Relaxed structures from a DFT study of La on Al's site in GaAl7N8 (Cm)

They can include metastable forms and reference structures, such as a clean host or a free molecule. Learned potentials proposed many of the starting structures, and made any amorphous part.

A periodic cell (Al27Ga4LaN32), relaxed in r2SCAN:
64
Lattice="-5.0094 -6.2314 -5.3961 5.0094 -6.2314 5.3961 -5.0098 -6.2314 5.3975" pbc="T T T"
Al -5.127 -7.819 -2.72
N -4.365 -9.313 -1.851
Al -2.463 -9.421 -1.83
N -4.852 -6.23 -1.797
La -2.512 -6.231 -1.803
N -6.913 -12.462 0.036
N -6.947 -9.283 -0.046
Ga -5.004 -9.322 -0.018
N -1.897 -9.322 -0.01
N -1.898 -3.138 -0.01
N -1.819 -6.23 0.366
Al -7.491 -10.831 0.84
N -4.373 -10.924 0.861
Al -2.508 -10.896 0.858
N 0.621 -10.875 0.936
N 0.63 -7.853 0.949
N -4.389 -7.741 0.923
N 0.631 -4.607 0.949
N 0.62 -1.585 0.936
Al -2.484 -7.814 1.008
Al -2.484 -4.647 1.008
N -6.758 -14.322 2.515
N -6.758 -10.601 2.515
Al -4.927 -10.837 2.649
Al -4.928 -14.085 2.65
N -1.995 -14.053 2.653
N -1.995 -10.871 2.654
Al -0.118 -10.872 2.676
Al -5.001 -7.77 2.712
Al 0.01 -7.8 2.717
Al 0.009 -4.66 2.717
N -1.879 -7.817 2.78
N -1.879 -4.643 2.78
N -4.45 -12.461 3.549
N 0.644 -9.379 3.545
N -4.399 -15.612 3.614
Al -2.528 -15.569 3.6
Al -2.471 -12.462 3.585
Al -2.527 -9.353 3.6
N -4.398 -9.31 3.614
Al 2.547 -9.27 3.566
N -4.356 -6.23 3.568
Al -2.468 -6.23 3.618
N 0.591 -6.23 3.595
Al 2.494 -6.23 3.599
N -1.938 -9.408 5.35
Al -4.998 -15.575 5.4
N -1.997 -12.461 5.432
Al -0.115 -12.462 5.44
Ga 0.005 -9.369 5.378
Al -4.999 -9.348 5.399
Ga -4.992 -6.23 5.397
Al 0.004 -6.23 5.394
N 3.075 -6.229 5.387
Ga -4.939 -12.461 5.465
Al -2.482 -7.86 6.237
Al -2.509 -14.021 6.325
N 0.62 -10.951 6.319
Al -2.509 -10.901 6.325
N 0.636 -7.767 6.258
Al 2.501 -7.795 6.253
N -1.883 -13.957 8.101
N -1.883 -10.965 8.102
Al 0.008 -10.922 8.108

A periodic cell (Al27Ga4LaN32, charge +2), relaxed in r2SCAN:
64
Lattice="-5.0094 -6.2314 -5.3961 5.0094 -6.2314 5.3961 -5.0098 -6.2314 5.3975" pbc="T T T"
Al -5.098 -7.853 -2.707
La -2.44 -5.983 -1.901
Al -2.501 -9.419 -1.776
N -4.387 -9.348 -1.835
N -4.715 -6.276 -1.759
N -6.953 -9.259 -0.065
Al -5.003 -12.465 0.011
N -1.898 -9.353 0.018
Ga -5.008 -9.327 -0.012
Al 0 -9.349 0.013
N -1.914 -3.149 -0.013
Al 0.004 -3.118 0.015
Ga 0.002 -0.008 0.008
N -6.917 -12.448 0.065
Ga 0.053 -6.245 0.059
N -1.899 -6.279 0.267
Al -7.516 -10.806 0.764
N -4.361 -10.925 0.868
Al -2.492 -10.92 0.874
N -4.402 -7.763 0.943
N 0.619 -7.848 0.949
N 0.602 -4.631 0.945
N 0.604 -1.589 0.947
N 0.625 -10.883 0.959
Al -2.513 -7.86 1.004
Al -2.523 -4.651 1.002
N -6.706 -10.442 2.447
N -6.855 -14.229 2.636
Al -4.837 -10.792 2.644
Al -4.957 -14.072 2.687
N -1.973 -14.031 2.673
N -1.981 -10.902 2.699
Al -0.108 -10.871 2.688
Al -4.991 -7.757 2.729
Al 0.001 -7.797 2.722
Al -0.001 -4.682 2.724
N -1.881 -7.811 2.772
N -1.891 -4.665 2.755
N -4.492 -12.434 3.545
N -4.412 -15.601 3.62
Al -2.532 -15.567 3.577
Al -2.522 -12.474 3.601
N 0.643 -9.385 3.561
N -4.382 -9.295 3.634
Al -2.506 -9.336 3.634
Al 2.516 -9.171 3.603
N -4.362 -6.219 3.585
Al -2.477 -6.236 3.626
N 0.585 -6.243 3.609
Al 2.481 -6.201 3.612
N -1.98 -12.446 5.411
N -1.941 -9.373 5.403
Ga -0.003 -9.366 5.404
N 3.067 -6.245 5.395
Al -0.091 -12.479 5.477
Al -2.514 -14 6.309
N 0.605 -10.953 6.329
Al -2.521 -10.898 6.328
Al -2.522 -7.832 6.265
N 0.611 -7.772 6.299
Al 2.491 -7.795 6.279
N -1.879 -13.925 8.084
N -1.896 -10.936 8.104
Al -0.003 -10.919 8.121

A periodic cell (Al27Ga4LaN32, charge -2), relaxed in r2SCAN:
64
Lattice="-5.0094 -6.2314 -5.3961 5.0094 -6.2314 5.3961 -5.0098 -6.2314 5.3975" pbc="T T T"
Al -5.085 -7.827 -2.728
N -4.376 -9.353 -1.886
Al -2.48 -9.435 -1.835
N -4.756 -6.253 -1.799
La -2.341 -6.283 -1.728
Ga -5.007 -9.332 -0.053
N -6.933 -12.466 0.044
Al -5.021 -12.478 0.044
N -1.95 -12.474 0.012
Ga 0.006 -12.453 0.008
N -6.939 -9.283 -0.036
N -1.963 -9.346 0.003
Al -0.003 -3.186 0.002
N -1.918 -3.139 0.014
N -1.968 -6.198 0.506
N -4.379 -10.909 0.828
Al -7.525 -10.824 0.848
Al -2.51 -10.909 0.882
N 0.596 -10.843 0.9
N -4.423 -7.768 0.94
N 0.583 -4.724 0.892
N 0.593 -1.613 0.904
Al -2.519 -7.826 1.038
N 0.712 -7.923 1.104
Al -2.542 -4.616 1.058
N -6.804 -14.374 2.462
N -6.767 -10.574 2.508
N -1.905 -10.85 2.646
Al -4.925 -10.798 2.605
N -1.948 -14.059 2.665
Al -0.039 -10.878 2.678
Al -5.006 -7.771 2.732
Al -0.001 -4.715 2.669
Al -4.985 -14.044 2.837
N -1.886 -7.835 2.814
Al 0.005 -7.824 2.777
N -1.874 -4.634 2.812
N -4.279 -12.33 3.363
N -4.36 -15.667 3.594
Al -2.513 -15.565 3.615
Al -2.423 -12.439 3.56
Al -2.524 -9.384 3.601
N 0.64 -9.389 3.617
N -4.397 -9.304 3.61
Al 2.53 -9.279 3.591
N -4.363 -6.233 3.572
Al -2.473 -6.225 3.616
N 0.574 -6.247 3.638
Al 2.471 -6.244 3.627
Al -5.051 -15.433 5.345
Ga -5.084 -12.789 5.296
N -1.954 -12.487 5.421
Al -0.073 -12.466 5.433
N -1.978 -9.44 5.352
Ga -0.036 -9.357 5.44
Al -2.518 -7.877 6.22
Al -2.562 -10.958 6.306
N 0.568 -10.94 6.348
N 0.607 -7.775 6.332
Al 2.474 -7.8 6.292
Al -2.479 -14.027 6.358
N -1.869 -13.958 8.147
N -1.916 -10.996 8.105
Al -0.021 -10.927 8.118

A periodic cell (Al27Ga4LaN32, charge -2, atomic moments summing to 1 μB), relaxed in r2SCAN:
64
Lattice="-5.0094 -6.2314 -5.3961 5.0094 -6.2314 5.3961 -5.0098 -6.2314 5.3975" pbc="T T T"
Al -5.047 -7.81 -2.724
Al -2.478 -9.412 -1.835
N -4.37 -9.333 -1.843
N -4.735 -6.23 -1.801
La -2.289 -6.228 -1.743
N -6.958 -9.265 -0.055
N -6.931 -12.462 0.025
Al -5.02 -12.462 0.029
N -1.947 -12.461 0
Ga -5.022 -9.336 -0.011
N -1.937 -9.326 -0.002
Ga -0.042 -6.229 -0.043
N -1.937 -3.133 -0.002
N -1.956 -6.23 0.547
Al -7.526 -10.82 0.818
N -4.382 -10.919 0.876
Al -2.513 -10.898 0.88
N 0.594 -10.843 0.888
N -4.429 -7.765 0.942
N 0.594 -1.617 0.888
Al -2.532 -7.836 1.046
N 0.649 -7.821 0.973
Al -2.531 -4.625 1.045
N 0.649 -4.639 0.973
N -6.785 -14.377 2.451
N -6.786 -10.544 2.45
N -1.915 -14.057 2.646
N -1.916 -10.865 2.646
Al -4.961 -14.085 2.696
Al -0.039 -10.882 2.671
Al -4.963 -10.838 2.696
Al -5.019 -7.775 2.72
Al 0.002 -7.79 2.712
Al 0.002 -4.671 2.713
N -1.879 -7.842 2.81
N -1.879 -4.619 2.809
N -4.277 -12.461 3.382
N -4.377 -15.627 3.6
Al -2.513 -15.541 3.598
Al -2.413 -12.461 3.556
Al -2.513 -9.382 3.599
N 0.639 -9.359 3.553
N -4.377 -9.297 3.6
Al 2.532 -9.279 3.561
N -4.363 -6.23 3.56
Al -2.469 -6.23 3.597
N 0.574 -6.231 3.621
Al 2.473 -6.23 3.616
N -1.948 -9.426 5.341
Al -5.034 -15.482 5.367
N -1.945 -12.461 5.418
Al -0.057 -12.462 5.42
Al -5.034 -9.441 5.367
Ga -0.012 -9.356 5.385
Ga -5.002 -6.23 5.393
Al -2.516 -7.872 6.215
Al -2.505 -14 6.325
Al -2.505 -10.922 6.325
N 0.581 -10.927 6.338
N 0.628 -7.773 6.272
Al 2.497 -7.792 6.276
N -1.893 -13.944 8.122
N -1.894 -10.979 8.123
Al -0.01 -10.916 8.116

A periodic cell (Al27Ga4LaN32, charge -4), relaxed in r2SCAN:
64
Lattice="-5.0094 -6.2314 -5.3961 5.0094 -6.2314 5.3961 -5.0098 -6.2314 5.3975" pbc="T T T"
Ga -5.009 -6.241 -5.38
Al -5.01 -7.848 -2.741
Al -2.484 -9.42 -1.816
N -4.367 -9.34 -1.811
N -4.77 -6.241 -1.803
La -2.281 -6.243 -1.736
N -6.981 -9.261 -0.055
N -6.947 -12.474 0.04
N -1.96 -12.473 0.037
Ga -5.052 -9.338 0.003
N -1.965 -9.349 0.021
Al -0.055 -9.14 -0.049
Al -0.055 -3.34 -0.047
N -1.965 -3.133 0.02
Al -5.028 -12.474 0.088
N -2.154 -6.241 0.522
Al -7.542 -10.813 0.82
N -4.422 -10.892 0.867
Al -2.559 -10.924 0.933
N 0.59 -10.835 0.867
N 0.589 -1.649 0.867
N -4.471 -7.787 0.976
Al -2.566 -7.86 1.055
N 0.675 -7.852 1.069
Al -2.566 -4.622 1.055
N 0.674 -4.633 1.067
N -6.802 -14.405 2.446
N -6.803 -10.545 2.446
N -1.843 -14.127 2.646
N -1.845 -10.819 2.646
Al -0.002 -10.866 2.655
Al -5.032 -7.799 2.748
Al -4.965 -14.048 2.785
Al -4.966 -10.901 2.786
N -1.879 -7.839 2.821
Al 0.006 -7.798 2.752
Al 0.006 -4.686 2.751
N -1.879 -4.644 2.821
N -4.007 -12.474 2.967
Al -2.287 -12.473 3.514
N -4.361 -15.648 3.603
Al -2.51 -15.555 3.598
Al -2.51 -9.391 3.599
N 0.642 -9.375 3.585
N -4.361 -9.3 3.603
Al 2.525 -9.297 3.58
N -4.371 -6.243 3.569
Al -2.478 -6.242 3.608
N 0.564 -6.241 3.675
Al 2.458 -6.242 3.659
Ga -5.133 -12.473 5.179
N -1.972 -9.454 5.342
N -1.932 -12.473 5.433
Al -0.035 -12.473 5.445
Ga -0.042 -9.378 5.398
Al -2.533 -7.902 6.217
N 0.587 -7.824 6.263
Al 2.45 -7.79 6.33
Al -2.515 -14.002 6.354
Al -2.516 -10.945 6.353
N 0.537 -10.927 6.372
Al -0.022 -10.918 8.145
N -1.894 -13.947 8.166
N -1.894 -11 8.164

A periodic cell (Al27Ga4LaN32, charge -4, atomic moments summing to 0.9 μB), relaxed in r2SCAN:
64
Lattice="-5.0094 -6.2314 -5.3961 5.0094 -6.2314 5.3961 -5.0098 -6.2314 5.3975" pbc="T T T"
Al -5.001 -7.884 -2.752
N -4.365 -9.368 -1.816
Al -2.485 -9.44 -1.806
N -4.896 -6.242 -1.817
La -2.358 -6.24 -1.74
N -6.968 -12.473 0.032
N -1.96 -12.473 0.035
N -6.988 -9.261 -0.047
Ga -5.053 -9.344 0.001
N -1.947 -9.346 0.016
Al -0.038 -9.234 -0.025
Al -0.038 -3.249 -0.024
N -1.946 -3.138 0.017
Ga -0.006 -0.01 0.005
Al -5.057 -12.473 0.103
N -2.062 -6.242 0.54
Al -7.519 -10.82 0.839
N -4.417 -10.899 0.861
N 0.611 -10.849 0.864
N 0.611 -1.635 0.864
Al -2.558 -10.929 0.95
N -4.449 -7.79 0.967
N 0.626 -7.832 1.011
N 0.623 -4.656 1.006
Al -2.549 -7.855 1.058
Al -2.548 -4.628 1.058
N -6.834 -14.412 2.482
N -6.834 -10.533 2.482
N -1.806 -14.191 2.623
N -1.806 -10.754 2.623
Al 0.008 -10.83 2.644
Al -4.973 -13.895 2.75
Al -4.973 -11.049 2.745
Al -5.041 -7.824 2.741
Al -0.022 -7.79 2.737
Al -0.022 -4.696 2.735
N -1.907 -7.839 2.834
N -1.906 -4.646 2.833
N -3.795 -12.471 3.036
Al -2.08 -12.473 3.514
N -4.405 -15.593 3.607
Al -2.542 -15.545 3.602
N -4.407 -9.354 3.607
Al -2.543 -9.402 3.602
N 0.644 -9.348 3.582
Al 2.525 -9.274 3.591
N -4.395 -6.242 3.556
Al -2.503 -6.242 3.61
N 0.549 -6.242 3.66
Al 2.447 -6.241 3.656
Ga -5.126 -12.482 5.213
N -1.979 -9.454 5.349
Ga -0.043 -9.371 5.399
N -1.912 -12.474 5.474
Al -0.04 -12.474 5.47
Al -2.51 -7.895 6.234
Al -2.535 -13.999 6.346
Al -2.536 -10.949 6.345
N 0.593 -7.815 6.259
Al 2.452 -7.786 6.346
N 0.561 -10.927 6.364
N -1.91 -11.004 8.15
Al -0.032 -10.891 8.137
N -1.909 -13.941 8.151

A periodic cell (Al27Ga4LaN32, charge -3, atomic moments summing to 0.5 μB), relaxed in r2SCAN:
64
Lattice="-5.0094 -6.2314 -5.3961 5.0094 -6.2314 5.3961 -5.0098 -6.2314 5.3975" pbc="T T T"
Ga -5.009 -6.237 -5.387
Al -5.034 -7.817 -2.729
N -4.38 -9.346 -1.861
Al -2.492 -9.41 -1.828
N -4.72 -6.241 -1.79
La -2.251 -6.217 -1.724
N -6.978 -9.27 -0.054
Ga -0.119 -6.415 -0.086
N -6.946 -12.47 0.03
N -1.958 -12.472 0.018
Ga -5.047 -9.331 -0.041
N -1.961 -9.34 0.008
Al -0.048 -9.198 -0.033
Al -0.038 -3.255 -0.021
N -1.949 -3.146 0.011
Al -5.03 -12.473 0.054
N -2.102 -6.236 0.565
N -4.397 -10.892 0.82
Al -7.538 -10.822 0.824
Al -2.53 -10.911 0.9
N 0.589 -10.848 0.884
N 0.587 -1.639 0.882
N -4.471 -7.789 0.962
N 0.614 -4.697 0.965
Al -2.573 -7.857 1.06
N 0.683 -7.895 1.086
Al -2.571 -4.622 1.065
N -6.798 -14.368 2.471
N -6.783 -10.538 2.453
N -1.889 -14.085 2.646
Al -4.944 -10.834 2.646
N -1.873 -10.836 2.644
Al -0.017 -10.885 2.674
Al -5.033 -7.789 2.742
Al -0.009 -4.697 2.704
Al -4.964 -14.039 2.766
N -1.892 -7.853 2.827
Al -0.007 -7.818 2.767
N -1.886 -4.626 2.822
N -4.143 -12.407 3.116
Al -2.374 -12.456 3.525
N -4.376 -15.633 3.605
Al -2.519 -15.545 3.6
Al -2.523 -9.397 3.61
N 0.637 -9.385 3.598
N -4.387 -9.313 3.609
Al 2.522 -9.286 3.577
N -4.377 -6.235 3.565
Al -2.482 -6.236 3.596
N 0.558 -6.243 3.646
Al 2.453 -6.235 3.639
N -1.95 -12.481 5.42
Al -0.052 -12.47 5.435
N -1.987 -9.443 5.359
Ga -0.049 -9.37 5.413
Al -2.526 -7.88 6.233
Al -2.543 -10.956 6.328
N 0.602 -7.801 6.272
Al 2.468 -7.8 6.299
Al -2.5 -14.013 6.355
N 0.539 -10.928 6.366
N -1.918 -10.987 8.138
Al -0.034 -10.911 8.135
N -1.895 -13.944 8.159

A periodic cell (Al27Ga4LaN32, charge -1, atomic moments summing to 0.5 μB), relaxed in r2SCAN:
64
Lattice="-5.0094 -6.2314 -5.3961 5.0094 -6.2314 5.3961 -5.0098 -6.2314 5.3975" pbc="T T T"
Al -5.101 -7.821 -2.716
N -4.377 -9.339 -1.859
Al -2.476 -9.439 -1.836
La -2.394 -6.299 -1.756
N -4.78 -6.247 -1.792
Ga -10.013 -12.46 0.006
N -6.929 -12.47 0.039
Al -5.019 -12.476 0.024
N -6.947 -9.293 -0.031
Ga -5.009 -9.334 -0.023
N -1.942 -9.337 -0.002
Al -0.028 -9.282 -0.023
Ga 0.008 -6.342 0.015
Al -0.001 -3.151 0.005
N -1.912 -3.142 0.006
N -1.875 -6.206 0.461
N -4.377 -10.929 0.859
Al -2.51 -10.909 0.871
N 0.599 -10.857 0.916
Al -7.515 -10.839 0.857
N -4.403 -7.756 0.934
N 0.612 -4.662 0.929
N 0.598 -1.602 0.919
N 0.66 -7.875 1.008
Al -2.498 -7.819 1.027
Al -2.516 -4.629 1.041
N -6.793 -14.382 2.456
N -6.773 -10.613 2.524
Al -4.939 -10.824 2.637
Al -4.975 -14.087 2.74
N -1.971 -14.055 2.668
N -1.95 -10.876 2.651
Al -0.069 -10.889 2.684
Al -5.01 -7.779 2.722
Al 0.002 -7.815 2.743
Al -0.001 -4.689 2.702
N -1.886 -7.835 2.799
N -1.882 -4.638 2.804
N -4.386 -12.403 3.498
N -4.381 -15.646 3.612
Al -2.522 -15.568 3.617
Al -2.453 -12.456 3.583
Al -2.527 -9.38 3.596
N 0.636 -9.382 3.58
N -4.4 -9.315 3.615
Al 2.533 -9.296 3.581
Al 2.478 -6.25 3.616
N -4.364 -6.239 3.57
Al -2.474 -6.232 3.618
N 0.577 -6.244 3.619
N -1.959 -9.434 5.341
N -1.975 -12.479 5.432
Al -0.092 -12.468 5.433
Ga -0.018 -9.363 5.413
N 3.062 -6.243 5.399
Al -2.511 -7.878 6.214
Al -2.495 -14.03 6.344
Al -2.527 -10.932 6.322
N 0.594 -10.948 6.337
N 0.622 -7.771 6.306
Al 2.488 -7.803 6.28
N -1.885 -13.973 8.128
N -1.902 -10.996 8.111
Al -0.01 -10.93 8.115

A periodic cell (Al27Ga4LaN32, charge +1, atomic moments summing to 0.8 μB), relaxed in r2SCAN:
64
Lattice="-5.0094 -6.2314 -5.3961 5.0094 -6.2314 5.3961 -5.0098 -6.2314 5.3975" pbc="T T T"
Al -5.098 -7.835 -2.712
Al -2.482 -9.411 -1.808
N -4.376 -9.34 -1.849
N -4.757 -6.255 -1.785
La -2.447 -6.079 -1.845
N -6.948 -9.273 -0.06
N -6.914 -12.462 0.046
Ga -5.003 -9.329 -0.024
N -1.896 -9.347 0.002
N -1.904 -3.158 -0.018
N -1.859 -6.266 0.318
Al -7.511 -10.824 0.774
N -4.363 -10.932 0.856
Al -2.496 -10.916 0.859
N 0.622 -10.885 0.945
N 0.629 -7.858 0.947
N -4.396 -7.76 0.932
N 0.617 -4.629 0.942
N 0.612 -1.595 0.935
Al -2.501 -7.849 1
Al -2.505 -4.658 1.008
N -6.713 -10.485 2.445
N -6.816 -14.251 2.586
Al -4.854 -10.819 2.638
Al -4.953 -14.085 2.665
N -1.976 -14.046 2.66
N -1.991 -10.893 2.673
Al -0.115 -10.887 2.682
Al -4.995 -7.764 2.716
Al 0.004 -7.807 2.716
Al 0.006 -4.677 2.717
N -1.88 -7.822 2.771
N -1.883 -4.661 2.765
N -4.474 -12.452 3.544
N 0.643 -9.392 3.549
N -4.402 -15.607 3.613
Al -2.526 -15.571 3.583
Al -2.494 -12.474 3.591
Al -2.515 -9.351 3.616
N -4.391 -9.307 3.619
Al 2.524 -9.207 3.588
N -4.359 -6.227 3.573
Al -2.472 -6.241 3.617
N 0.589 -6.245 3.598
Al 2.488 -6.216 3.6
Al -5.005 -15.583 5.401
N -1.983 -12.456 5.418
Al -0.094 -12.477 5.445
Al -4.998 -9.356 5.404
N -1.94 -9.393 5.375
Ga 0 -9.376 5.391
Ga -4.999 -6.243 5.397
Al 0.007 -6.242 5.397
N 3.072 -6.247 5.386
Ga -4.943 -12.479 5.461
Al -2.508 -14.011 6.31
N 0.615 -10.959 6.322
Al -2.512 -10.904 6.326
Al -2.501 -7.851 6.258
N 0.626 -7.778 6.278
Al 2.5 -7.803 6.266
N -1.879 -13.944 8.089
N -1.89 -10.949 8.103
Al 0.001 -10.921 8.111

A periodic cell (Al27Ga4LaN32), relaxed in r2SCAN:
64
Lattice="-5.0094 -6.2314 -5.3961 5.0094 -6.2314 5.3961 -5.0098 -6.2314 5.3975" pbc="T T T"
Al -4.99 -7.766 -2.712
N -4.367 -9.337 -1.891
Al -2.496 -9.341 -1.846
N -4.407 -6.21 -1.799
Al -2.49 -6.246 -1.701
Al -2.464 -3.097 -1.698
N -6.838 -9.048 -0.183
Ga -4.946 -9.294 -0.044
N -1.996 -9.315 -0.047
Al -0.111 -9.31 -0.029
Al -4.995 -6.215 0.014
Ga -0.002 -6.237 0.012
Al 0.014 -3.105 0.017
N -1.942 -6.253 0.079
N -1.882 -3.088 0.081
La -7.523 -10.921 0.906
N -4.464 -10.942 0.919
Al -2.488 -10.897 0.895
N 0.171 -10.868 0.918
Al -2.522 -7.804 0.911
N 0.631 -7.847 0.905
N -4.388 -7.732 0.937
Al -2.483 -4.667 0.929
N 0.613 -4.642 0.921
N 0.642 -1.56 0.909
N -1.874 -7.856 2.648
N -6.905 -13.989 2.689
Al -5.003 -14.014 2.701
N -1.869 -13.964 2.655
N -1.996 -10.901 2.734
Al -0.119 -10.899 2.743
Al -5.002 -7.792 2.703
Al 0.017 -7.817 2.681
N -1.897 -4.67 2.733
Al 0.003 -4.672 2.698
Al -4.925 -10.908 2.785
N -6.759 -10.908 3.07
Al -2.495 -15.506 3.522
Al -2.46 -6.308 3.525
N 0.619 -6.242 3.536
Al 2.495 -6.234 3.548
N -4.413 -15.576 3.604
N -4.358 -12.501 3.59
Al -2.487 -12.472 3.619
N 0.639 -9.367 3.558
N -4.391 -9.309 3.626
Al -2.514 -9.338 3.614
N -4.371 -6.232 3.565
N -1.75 -6.545 5.208
Al 0.087 -6.304 5.347
N -1.882 -12.407 5.405
N -1.937 -9.41 5.397
Ga 0.004 -9.361 5.406
N 2.967 -6.25 5.351
Ga 4.904 -6.267 5.361
Al -2.484 -13.94 6.278
Al -2.504 -10.912 6.309
N 0.641 -10.934 6.329
Al -2.47 -7.866 6.271
N 0.637 -7.794 6.336
Al 2.501 -7.778 6.31
N -1.894 -14.039 8.089
N -1.877 -10.908 8.091
Al 0.024 -10.905 8.1

A periodic cell (Al27Ga4LaN32, charge +2), relaxed in r2SCAN:
64
Lattice="-5.0094 -6.2314 -5.3961 5.0094 -6.2314 5.3961 -5.0098 -6.2314 5.3975" pbc="T T T"
Al -4.993 -7.76 -2.688
N -4.382 -9.329 -1.858
Al -2.497 -9.34 -1.826
N -4.415 -6.205 -1.791
Al -2.519 -6.23 -1.734
N -6.91 -9.077 -0.093
N -2.021 -12.45 -0.006
Ga -4.952 -9.288 -0.021
N -1.977 -9.33 -0.027
Al -0.09 -9.261 -0.023
N -1.947 -6.226 0.043
Ga -0.002 -6.21 0.009
Al 0.012 -3.106 0.012
N -1.878 -3.096 0.057
La -7.456 -11.104 0.715
N -4.498 -10.957 0.901
Al -2.53 -10.882 0.907
N 0.316 -10.804 0.946
Al -2.517 -7.791 0.886
N 0.614 -7.808 0.918
N -4.392 -7.732 0.943
Al -2.485 -4.657 0.929
N 0.61 -4.626 0.935
N 0.635 -1.549 0.919
N -1.876 -7.87 2.634
N -6.912 -13.987 2.686
Al -5.003 -14.002 2.708
N -1.869 -13.982 2.694
N -1.961 -10.907 2.702
Al -5.009 -7.786 2.714
Al 0.017 -7.806 2.691
Al 0.01 -4.665 2.709
Al -4.964 -10.893 2.76
Al -0.075 -10.877 2.777
N -1.9 -4.675 2.768
N -6.851 -10.869 2.912
Al -2.484 -6.332 3.448
Al -2.532 -15.509 3.524
N 0.635 -6.235 3.546
N -4.422 -15.566 3.615
N -4.381 -12.468 3.579
Al -2.496 -12.459 3.614
Al -2.516 -9.358 3.594
N -4.4 -9.319 3.616
N 0.63 -9.338 3.58
N -4.367 -6.221 3.59
Al 2.516 -6.209 3.561
Al 2.522 -9.301 3.67
N -1.7 -6.697 5.154
Al 0.177 -6.34 5.34
N -1.888 -12.42 5.4
Al 0.011 -12.44 5.415
N -1.926 -9.432 5.376
Ga 0.022 -9.37 5.419
Ga 4.918 -6.254 5.378
Al -2.519 -13.913 6.335
Al -2.513 -10.926 6.32
N 0.642 -10.939 6.345
Al -2.499 -7.953 6.312
Al 2.529 -7.796 6.328
N 0.661 -7.804 6.351
N -1.89 -14.006 8.112
N -1.881 -10.891 8.097
Al 0.013 -10.892 8.106

A periodic cell (Al27Ga4LaN32, charge -2), relaxed in r2SCAN:
64
Lattice="-5.0094 -6.2314 -5.3961 5.0094 -6.2314 5.3961 -5.0098 -6.2314 5.3975" pbc="T T T"
Al -5.007 -7.8 -2.709
N -4.39 -9.366 -1.873
Al -2.529 -9.319 -1.884
N -4.414 -6.208 -1.812
Al -2.491 -6.244 -1.719
Al -2.446 -3.111 -1.723
N -6.854 -9.076 -0.203
N -2.036 -9.22 -0.118
Ga -4.958 -9.365 -0.029
Al -0.167 -9.196 -0.045
Ga -0.021 -6.237 -0.001
Al -0.02 -3.171 0.001
N -1.971 -6.244 0.075
N -1.904 -3.099 0.061
La -7.743 -10.876 0.942
N -4.351 -10.941 0.925
Al -2.154 -10.86 0.91
N -4.412 -7.759 0.893
Al -2.556 -7.789 0.916
N 0.653 -7.8 0.901
Al -2.505 -4.657 0.918
N 0.614 -4.686 0.903
N 0.613 -1.791 0.975
N -0.135 -10.596 1.063
N -6.909 -13.973 2.665
Al -5.008 -14.013 2.675
N -1.882 -13.958 2.654
Al -4.919 -10.914 2.73
Al -5.017 -7.81 2.659
N -1.873 -7.845 2.654
Al 0.03 -7.814 2.681
N -1.892 -4.663 2.704
Al 0.013 -4.684 2.684
N -2.04 -10.907 2.845
Al -0.17 -10.844 2.838
N -6.756 -10.931 3.042
N -4.363 -6.264 3.374
Al -2.492 -15.51 3.508
N 0.664 -6.236 3.535
N -4.417 -15.578 3.599
N -4.381 -12.512 3.58
Al -2.514 -12.489 3.64
N -4.412 -9.316 3.613
Al -2.538 -9.318 3.632
N 0.662 -9.336 3.6
Al -2.476 -6.283 3.553
Al 2.554 -6.224 3.574
N -1.693 -6.469 5.221
N 3.123 -6.247 5.337
Al 0.007 -12.451 5.405
N -1.883 -12.406 5.417
N -1.942 -9.36 5.41
Ga 0.001 -9.3 5.421
Ga -4.8 -6.243 5.408
Al 0.122 -6.248 5.359
Al -2.535 -7.778 6.245
Al -2.464 -13.959 6.272
Al -2.506 -10.889 6.297
N 0.622 -10.908 6.297
N 0.688 -7.756 6.339
Al 2.569 -7.738 6.28
N -1.897 -14.042 8.08
N -1.88 -10.886 8.075
Al 0.017 -10.914 8.078

A periodic cell (Al27Ga4LaN32, charge -2, atomic moments summing to 1.1 μB), relaxed in r2SCAN:
64
Lattice="-5.0094 -6.2314 -5.3961 5.0094 -6.2314 5.3961 -5.0098 -6.2314 5.3975" pbc="T T T"
Al -4.997 -7.778 -2.706
N -4.364 -9.354 -1.895
Al -7.467 -9.291 -1.861
Al -2.499 -9.347 -1.857
N -4.426 -6.201 -1.801
Al -2.474 -6.245 -1.829
Al -2.445 -3.1 -1.723
N -6.784 -9.073 -0.194
N -2.02 -9.248 -0.086
Ga -4.925 -9.348 -0.03
Al -0.14 -9.26 -0.03
Al -4.999 -6.217 0.011
N -1.97 -6.24 0.02
Ga -0.026 -6.235 -0.009
Al -0.007 -3.137 0.001
N -1.9 -3.092 0.064
N -4.324 -10.936 0.922
Al -2.24 -10.882 0.914
Al -2.538 -7.778 0.888
N 0.64 -7.822 0.902
N -4.394 -7.734 0.919
Al -2.498 -4.665 0.891
N 0.615 -4.663 0.899
N 0.601 -1.675 0.937
La -7.792 -10.88 0.958
N -0.186 -10.776 0.997
N -1.873 -7.837 2.633
N -6.842 -14.057 2.714
Al -4.977 -14.035 2.7
N -1.88 -13.958 2.661
Al -4.905 -10.905 2.733
Al -5.006 -7.793 2.68
Al 0.021 -7.799 2.681
N -1.886 -4.663 2.68
Al 0.013 -4.674 2.678
Al -0.184 -10.873 2.82
N -2.046 -10.884 2.851
N -6.719 -10.882 3.053
Al -2.45 -6.276 3.534
N -4.361 -6.241 3.474
N 0.651 -6.228 3.529
N -4.38 -15.599 3.617
N -4.365 -12.511 3.583
Al -2.505 -12.478 3.647
N -4.4 -9.297 3.618
Al -2.533 -9.292 3.65
N 0.644 -9.345 3.571
Al 2.525 -6.237 3.551
N -1.694 -6.46 5.178
N 3.036 -6.28 5.325
N -1.886 -12.403 5.425
N -1.957 -9.322 5.438
Ga -0.017 -9.309 5.415
Ga -4.982 -6.273 5.384
Al 0.108 -6.242 5.361
Al -2.462 -13.977 6.264
Al -2.501 -10.876 6.303
N 0.624 -10.911 6.306
N 0.664 -7.767 6.336
Al 2.531 -7.764 6.296
Al -2.501 -7.69 6.32
N -1.89 -14.036 8.076
N -1.869 -10.91 8.083
Al 0.027 -10.906 8.087
